Relaxed structures from a DFT study of Be on Ga's site at the Ga core of the 90° Shockley partial in GaAs (F-43m)

They can include metastable forms and reference structures, such as a clean host or a free molecule. Learned potentials proposed many of the starting structures, and made any amorphous part.

The defect in the dipole's cell (As288BeGa287, net moment 1 μB), relaxed in r2SCAN:
576
Lattice="19.6274 -19.6999 0.0151 21.968 19.6999 -0.0305 0 0 16.0337" pbc="T T T"
As 15.681 -13.532 0.014
Ga 18.001 -12.712 0.013
As 10.979 -10.256 0.022
As 17.967 -10.25 0.011
Ga 20.287 -9.435 0.007
As 20.32 -6.976 0.009
Ga 22.638 -6.153 0.002
Ga 29.506 -6.199 0.012
Ga 8.593 -6.123 0.01
Ga 15.697 -6.141 0.005
As 15.822 -3.682 0
As 22.757 -3.694 0
As 29.563 -3.744 -0.002
Ga 3.83 -2.865 0.009
Ga 18.183 -2.867 0.004
As 3.542 -0.407 0.026
As 18.514 -0.421 0.003
Ga 1.182 0.42 0.008
Ga 7.9 0.466 -0.002
As 35.452 2.823 0.009
As 21.139 2.873 -0.001
As 14.373 3.01 0.017
Ga 23.474 3.708 -0.008
Ga 37.762 3.708 -0.006
Ga 16.656 3.764 0.014
As 30.603 6.098 0.021
As 16.716 6.197 0.01
As 23.583 6.163 -0.003
Ga 12.146 7.002 -0.006
Ga 19.011 7.003 0.002
Ga 25.915 6.973 -0.002
Ga 32.94 6.952 0
As 12.136 9.426 -0.01
As 19.026 9.448 0.004
As 25.948 9.436 -0.004
Ga 14.434 10.219 0.025
Ga 21.326 10.27 -0.004
Ga 28.274 10.256 0.004
As 21.288 12.723 -0.006
As 28.247 12.723 -0.01
Ga 16.691 13.476 -0.009
Ga 23.592 13.546 -0.012
As 23.492 16.002 -0.019
Ga 18.854 16.802 -0.015
Ga 30.596 3.609 0.064
As 14.406 12.654 0.058
Ga 31.878 -3.014 0.186
Ga 13.888 0.631 0.307
As 32.437 -0.625 0.678
Ga 11.674 0.624 1.413
As 34.712 -0.61 1.76
As 12.252 -3.586 1.88
As 28.769 -0.475 1.92
Ga 24.319 0.424 1.929
As 10.982 2.944 1.94
As 16.99 -16.818 2.017
Ga 19.293 -15.989 2.014
As 19.172 -13.535 2.012
As 26.046 -13.497 1.99
Ga 14.47 -12.749 2.02
Ga 21.476 -12.717 2.006
As 14.464 -10.264 2.014
As 21.438 -10.261 2.007
As 28.305 -10.247 1.993
Ga 30.616 -9.499 2.004
Ga 9.815 -9.394 2.028
Ga 16.798 -9.435 2.017
Ga 23.74 -9.437 2.003
As 30.605 -7.076 2.004
As 16.835 -6.964 2.023
As 23.765 -6.984 2.004
As 9.826 -6.899 2.014
Ga 19.172 -6.153 2.015
Ga 26.07 -6.175 1.996
Ga 12.178 -6.069 1.956
As 5.034 -3.672 2.024
As 19.297 -3.691 2.02
As 26.16 -3.719 1.99
Ga 35.105 -3.027 2.008
Ga 21.635 -2.859 2.001
Ga 28.466 -2.932 1.996
Ga 7.352 -2.794 2.049
Ga 14.691 -2.812 1.991
As 21.958 -0.41 1.985
Ga 4.669 0.426 2.048
Ga 17.505 0.418 2.042
Ga 39.292 0.428 1.976
As 4.242 2.871 1.997
As 17.724 2.875 2.016
As 24.635 2.87 1.984
Ga 34.157 3.565 2.009
Ga 20.027 3.706 2.01
Ga 27.013 3.662 1.99
Ga 6.485 3.767 1.971
Ga 13.225 3.84 1.991
As 27.089 6.134 1.995
As 34.101 6.069 1.997
As 20.131 6.161 2.007
As 13.278 6.253 2.013
Ga 29.438 6.939 2.031
Ga 8.699 7.028 1.961
Ga 15.584 6.999 2.016
Ga 22.441 6.99 2.004
As 15.585 9.431 2.025
As 22.475 9.447 2.003
As 29.462 9.428 2.008
Ga 17.875 10.254 2.01
Ga 24.79 10.27 2.001
As 17.833 12.699 2.01
As 24.765 12.731 1.997
Ga 20.12 13.53 1.998
Ga 27.083 13.566 2
As 20.01 15.983 1.99
Ga 22.292 16.82 1.98
As 21.994 19.279 1.962
Ga 32.892 -6.298 2.105
As 15.217 -0.401 2.079
As 7.055 -0.332 2.147
As 31.706 2.765 2.118
As 32.854 -3.872 2.212
Ga 31.025 0.383 2.393
As 11.783 -0.376 3.692
Ga 11.182 -2.764 3.929
As 38.084 -0.429 3.92
Ga 27.643 0.392 3.896
Ga 35.69 0.404 3.922
As 20.44 -16.826 4.02
Ga 22.727 -15.994 4.018
As 15.675 -13.545 4.019
As 22.616 -13.545 4.013
Ga 17.997 -12.721 4.015
Ga 24.903 -12.717 4.008
As 10.979 -10.265 4.026
As 17.968 -10.26 4.016
As 24.861 -10.273 4.009
Ga 27.154 -9.471 4.001
Ga 13.303 -9.395 4.012
Ga 20.287 -9.442 4.012
As 20.32 -6.984 4.013
As 27.152 -7.042 4.004
As 13.322 -6.905 3.996
Ga 29.462 -6.331 4.007
Ga 22.635 -6.158 4.007
Ga 15.677 -6.113 4.028
Ga 8.671 -6.008 4.024
As 29.453 -3.92 3.986
As 36.225 -3.755 4.042
As 22.749 -3.701 4.003
As 15.775 -3.645 4.043
As 8.696 -3.496 4.023
Ga 3.784 -2.88 4.013
Ga 25.065 -2.88 3.992
Ga 18.158 -2.849 4.026
As 3.448 -0.425 3.989
As 25.335 -0.426 3.97
Ga 1.127 0.418 3.99
Ga 20.868 0.422 4.027
As 28.148 2.82 4.016
As 14.294 2.875 3.972
As 21.156 2.873 4.008
As 35.417 2.852 4
As 7.577 3.003 3.989
Ga 16.589 3.694 4.012
Ga 23.491 3.701 3.996
Ga 37.754 3.694 3.984
Ga 9.853 3.822 3.952
As 16.685 6.147 4.018
As 9.848 6.247 3.952
As 23.598 6.163 4.001
Ga 32.941 6.938 4.01
Ga 12.139 7.029 4.012
Ga 18.985 6.971 4.01
Ga 25.931 6.982 3.999
As 19.011 9.423 4.011
As 12.13 9.451 4.011
As 25.971 9.453 3.999
Ga 14.441 10.204 4.037
Ga 21.31 10.254 4.007
Ga 28.302 10.294 4.007
As 21.271 12.709 4.003
As 28.307 12.78 3.997
Ga 16.684 13.497 4.022
Ga 23.572 13.531 3.997
As 23.457 15.985 3.988
Ga 18.846 16.819 3.986
As 18.518 -0.406 4.088
Ga 14.076 0.402 4.074
Ga 30.572 3.609 4.115
As 30.595 6.096 4.061
As 14.42 12.628 4.072
Ga 31.668 -3.046 4.21
Ga 8.08 0.616 4.253
As 31.141 -0.641 4.684
Ga 10.301 0.609 5.335
As 28.853 -0.634 5.748
Ga 39.232 0.414 5.948
As 10.945 2.927 5.917
As 16.957 -16.827 6.024
Ga 19.267 -16 6.022
As 19.157 -13.544 6.024
As 26.041 -13.502 6.023
Ga 14.506 -12.707 6.026
Ga 21.463 -12.725 6.02
As 21.426 -10.27 6.02
As 28.304 -10.255 6.004
As 14.481 -10.236 6.015
Ga 30.607 -9.477 6.029
Ga 9.816 -9.401 6.031
Ga 16.812 -9.426 6.02
Ga 23.728 -9.45 6.015
As 30.597 -7.054 6.034
As 16.848 -6.964 6.019
As 23.747 -7 6.015
As 9.824 -6.905 6.028
Ga 19.182 -6.153 6.019
Ga 26.052 -6.208 6.012
Ga 12.168 -6.058 6.018
As 26.114 -3.762 6.004
As 4.998 -3.706 6.008
As 19.307 -3.696 6.019
As 12.222 -3.568 6.021
Ga 28.414 -3.037 5.973
Ga 21.644 -2.866 6.013
Ga 35.058 -2.919 6.03
Ga 7.299 -2.814 6.002
As 34.754 -0.461 5.973
As 6.747 -0.401 6.042
As 21.969 -0.418 6.027
Ga 4.468 0.414 6.025
Ga 24.293 0.432 5.998
As 4.23 2.875 6.008
As 17.699 2.868 6.02
As 24.619 2.877 6.008
Ga 13.234 3.724 5.979
Ga 20.018 3.691 6.01
Ga 26.981 3.689 5.997
Ga 34.235 3.679 6.043
Ga 6.488 3.761 6.013
As 20.124 6.15 6.012
As 34.154 6.146 6.013
As 13.26 6.169 5.997
As 27.079 6.152 6.01
Ga 8.701 7.014 5.968
Ga 15.558 6.97 6.021
Ga 22.438 6.975 6.005
Ga 29.425 6.963 6.044
As 15.574 9.409 6.039
As 22.469 9.433 6.007
As 29.457 9.443 6.019
Ga 17.866 10.236 6.015
Ga 24.785 10.252 6.003
As 17.829 12.682 6.018
As 24.75 12.711 5.998
Ga 20.11 13.533 6.005
Ga 27.064 13.539 5.993
As 19.999 15.989 5.996
Ga 22.28 16.823 5.989
As 21.963 19.282 5.954
Ga 32.893 -6.282 6.082
As 32.85 -3.858 6.149
Ga 14.634 -2.786 6.069
Ga 17.329 0.424 6.087
As 31.9 2.829 6.123
As 14.938 -0.337 6.221
Ga 32.472 0.431 6.404
As 10.161 -0.391 7.639
Ga 10.801 -2.776 7.922
As 25.493 -0.426 7.936
Ga 27.893 0.406 7.883
Ga 9.855 3.792 7.912
As 20.43 -16.829 8.027
Ga 22.719 -15.999 8.024
As 15.678 -13.539 8.033
As 22.618 -13.544 8.023
Ga 17.996 -12.715 8.032
Ga 24.901 -12.697 8.021
As 10.98 -10.261 8.038
As 17.965 -10.253 8.029
As 24.871 -10.254 8.021
Ga 27.172 -9.457 8.014
Ga 13.309 -9.416 8.024
Ga 20.284 -9.437 8.026
As 20.318 -6.978 8.028
As 27.182 -7.014 8.019
As 13.346 -6.936 8.005
Ga 22.635 -6.155 8.022
Ga 29.481 -6.227 8.033
Ga 8.588 -6.12 8.03
Ga 15.696 -6.14 8.028
As 29.516 -3.788 8.015
As 36.207 -3.762 8.024
As 8.492 -3.66 8.026
As 15.817 -3.682 8.029
As 22.755 -3.695 8.02
Ga 3.8 -2.878 8.02
Ga 18.179 -2.868 8.029
Ga 25.077 -2.868 8.008
As 3.422 -0.429 8.045
As 18.505 -0.421 8.047
As 38.205 -0.432 7.987
Ga 1.092 0.412 8.021
Ga 7.87 0.412 8.033
Ga 20.836 0.421 8.016
Ga 35.875 0.354 7.996
As 28.188 2.847 7.976
As 35.441 2.813 8.028
As 7.622 2.887 7.991
As 21.137 2.869 8.019
As 14.359 2.999 8.017
Ga 23.473 3.703 8.012
Ga 37.746 3.699 8.014
Ga 16.644 3.755 8.023
As 30.603 6.097 8.042
As 9.838 6.218 7.965
As 16.709 6.189 8.026
As 23.582 6.158 8.015
Ga 32.943 6.946 8.021
Ga 12.137 6.992 7.992
Ga 19.004 6.996 8.017
Ga 25.915 6.969 8.016
As 12.132 9.419 8.003
As 19.02 9.441 8.021
As 25.947 9.431 8.013
Ga 14.428 10.221 8.041
Ga 21.318 10.264 8.011
Ga 28.273 10.252 8.023
As 21.275 12.717 8.008
As 28.243 12.717 8.006
Ga 16.675 13.497 8.015
Ga 23.577 13.537 8.002
As 23.466 15.991 7.992
Ga 18.836 16.809 8.003
Ga 30.596 3.608 8.088
As 14.397 12.657 8.08
Ga 31.802 -3.009 8.179
Ga 13.89 0.617 8.299
As 32.287 -0.657 8.577
Ga 11.613 0.669 9.261
As 12.214 -3.544 9.897
As 34.682 -0.523 9.923
As 10.987 2.965 9.889
As 16.981 -16.825 10.037
Ga 19.281 -15.992 10.034
As 19.169 -13.538 10.032
As 26.048 -13.526 10.012
Ga 14.469 -12.752 10.039
Ga 21.472 -12.719 10.027
As 14.464 -10.266 10.031
As 21.435 -10.264 10.027
As 28.309 -10.272 10.014
Ga 30.615 -9.503 10.019
Ga 9.817 -9.4 10.043
Ga 16.797 -9.436 10.036
Ga 23.735 -9.438 10.025
As 30.606 -7.079 10.021
As 16.835 -6.966 10.043
As 23.761 -6.987 10.024
As 9.825 -6.906 10.025
Ga 19.172 -6.155 10.034
Ga 26.065 -6.181 10.019
Ga 12.166 -6.042 9.975
As 5.01 -3.686 10.035
As 19.298 -3.693 10.041
As 26.153 -3.726 10.014
Ga 21.637 -2.86 10.022
Ga 28.456 -2.938 10.017
Ga 35.104 -2.921 10.039
Ga 14.661 -2.818 10.014
As 28.747 -0.481 9.963
As 21.96 -0.412 10.009
Ga 4.596 0.407 10.022
Ga 24.321 0.421 9.95
Ga 39.287 0.419 10.002
As 4.244 2.865 10.006
As 17.707 2.871 10.031
As 24.636 2.868 10.004
Ga 34.171 3.549 10.039
Ga 6.508 3.732 9.996
Ga 20.017 3.7 10.026
Ga 27.014 3.66 10.008
Ga 13.229 3.849 9.988
As 27.09 6.132 10.014
As 34.103 6.059 10.018
As 20.125 6.155 10.022
As 13.273 6.257 10.02
Ga 8.703 6.995 9.977
Ga 15.58 7.001 10.03
Ga 22.436 6.985 10.019
As 15.581 9.432 10.04
As 22.469 9.442 10.017
As 29.462 9.424 10.027
Ga 17.871 10.255 10.025
Ga 24.784 10.264 10.015
As 17.828 12.7 10.022
As 24.755 12.724 10.01
Ga 20.114 13.53 10.014
Ga 27.071 13.555 10.011
As 20.004 15.98 10.003
Ga 22.283 16.815 9.997
As 21.98 19.273 10
Ga 32.885 -6.26 10.12
Ga 7.317 -2.799 10.062
As 15.147 -0.401 10.121
Ga 17.458 0.418 10.078
As 31.716 2.746 10.132
Ga 29.44 6.934 10.052
As 32.857 -3.833 10.202
As 6.972 -0.349 10.151
Ga 31.022 0.36 10.373
As 11.542 -0.323 11.693
Ga 27.631 0.397 11.922
Ga 35.827 0.401 11.904
Ga 9.853 3.718 11.917
As 20.445 -16.827 12.036
Ga 22.736 -16.002 12.029
As 15.684 -13.54 12.037
As 22.62 -13.55 12.029
Ga 18.001 -12.717 12.034
Ga 24.907 -12.722 12.02
As 10.979 -10.268 12.043
As 17.971 -10.258 12.034
As 24.865 -10.277 12.025
Ga 27.16 -9.48 12.016
Ga 13.301 -9.394 12.025
Ga 20.288 -9.442 12.031
As 20.323 -6.984 12.032
As 27.157 -7.048 12.021
As 13.319 -6.901 12.004
Ga 29.465 -6.329 12.021
Ga 22.635 -6.157 12.026
Ga 15.675 -6.113 12.045
Ga 8.662 -6.034 12.033
As 29.462 -3.917 12.003
As 36.236 -3.754 12.038
As 22.751 -3.702 12.023
As 8.673 -3.531 12.022
Ga 3.785 -2.88 12.03
Ga 18.152 -2.851 12.042
Ga 25.066 -2.88 12.015
Ga 11.12 -2.762 11.958
As 3.466 -0.424 12.022
As 25.331 -0.428 11.995
As 38.185 -0.428 11.999
Ga 1.144 0.419 12.018
Ga 20.855 0.422 12.043
Be 7.454 0.669 12.031
As 28.15 2.82 12.035
As 35.44 2.845 12.033
As 7.591 2.856 11.997
As 14.269 2.886 11.987
As 21.15 2.872 12.024
Ga 16.581 3.69 12.029
Ga 23.487 3.701 12.012
Ga 37.758 3.701 12.007
As 16.679 6.145 12.032
As 9.837 6.168 11.972
As 23.595 6.162 12.016
Ga 32.943 6.935 12.025
Ga 12.122 7.005 12.021
Ga 18.982 6.968 12.025
Ga 25.927 6.981 12.014
As 12.121 9.433 12.026
As 19.01 9.42 12.023
As 25.967 9.451 12.015
Ga 14.431 10.205 12.05
Ga 21.31 10.253 12.021
Ga 28.298 10.288 12.022
As 21.272 12.708 12.017
As 28.298 12.772 12.01
Ga 16.685 13.501 12.033
Ga 23.573 13.531 12.012
As 23.459 15.985 12.003
Ga 18.862 16.818 12.011
As 15.768 -3.644 12.058
As 18.499 -0.406 12.106
Ga 13.955 0.422 12.085
Ga 30.583 3.589 12.127
As 30.6 6.083 12.08
As 14.416 12.635 12.08
Ga 31.68 -3.038 12.213
As 31.175 -0.636 12.722
As 28.87 -0.621 13.762
Ga 10.876 0.648 13.785
As 34.829 -0.464 13.941
As 6.969 -0.341 13.93
As 16.975 -16.823 14.046
Ga 19.281 -15.995 14.041
As 19.166 -13.539 14.041
As 26.053 -13.515 14.028
Ga 14.509 -12.705 14.039
Ga 21.471 -12.723 14.035
As 21.432 -10.267 14.036
As 28.313 -10.266 14.017
As 14.483 -10.235 14.026
Ga 30.611 -9.476 14.045
Ga 9.816 -9.405 14.046
Ga 16.813 -9.427 14.036
Ga 23.732 -9.444 14.027
As 16.849 -6.966 14.033
As 23.754 -6.994 14.031
As 30.606 -7.049 14.048
As 9.822 -6.912 14.041
Ga 19.183 -6.154 14.034
Ga 26.06 -6.202 14.026
Ga 12.167 -6.069 14.028
As 26.13 -3.756 14.023
As 5.021 -3.684 14.024
As 19.307 -3.698 14.031
As 12.219 -3.575 14.021
Ga 28.433 -3.021 13.987
Ga 21.643 -2.866 14.028
Ga 35.09 -2.927 14.029
Ga 7.329 -2.797 13.994
As 21.967 -0.418 14.036
Ga 4.597 0.414 14.013
Ga 24.286 0.436 14.013
Ga 39.32 0.425 13.987
As 4.256 2.871 14.016
As 17.691 2.87 14.038
As 24.618 2.88 14.023
As 10.971 3.031 13.979
Ga 6.518 3.746 13.995
Ga 20.014 3.693 14.025
Ga 26.98 3.694 14.01
Ga 13.294 3.776 14.016
As 13.269 6.205 14.019
As 20.124 6.153 14.028
As 27.077 6.155 14.026
As 34.156 6.15 14.031
Ga 8.711 6.996 13.982
Ga 15.572 6.986 14.038
Ga 22.438 6.98 14.021
As 22.473 9.439 14.023
As 29.456 9.44 14.034
Ga 17.874 10.238 14.028
Ga 24.789 10.261 14.019
As 17.84 12.68 14.025
As 24.76 12.723 14.014
Ga 20.122 13.532 14.023
Ga 27.077 13.555 14.009
As 20.018 15.984 14.016
Ga 22.3 16.822 14.013
As 22.03 19.283 14.004
Ga 32.902 -6.275 14.097
Ga 14.628 -2.781 14.08
Ga 17.298 0.429 14.095
As 31.92 2.814 14.148
Ga 34.25 3.685 14.052
Ga 29.425 6.961 14.055
As 15.578 9.421 14.052
As 32.872 -3.844 14.158
As 14.883 -0.322 14.222
Ga 32.584 0.428 14.416
As 10.202 -0.44 15.831
As 25.489 -0.422 15.948
Ga 27.887 0.412 15.887
Ga 35.935 0.382 15.919
As 20.451 -16.826 16.043
Ga 22.738 -15.998 16.035
As 22.63 -13.542 16.036
Ga 24.91 -12.688 16.025
As 24.881 -10.243 16.029
Ga 13.311 -9.422 16.035
Ga 27.183 -9.439 16.02
As 27.202 -6.992 16.03
As 13.35 -6.946 16.013
As 36.23 -3.785 16.022
As 8.503 -3.66 16.033
Ga 10.839 -2.853 15.957
Ga 25.079 -2.864 16.019
As 38.241 -0.434 15.996
Ga 20.84 0.425 16.019
As 7.631 2.921 16.012
As 28.186 2.852 15.989
Ga 9.871 3.81 16.02
As 9.846 6.232 15.996
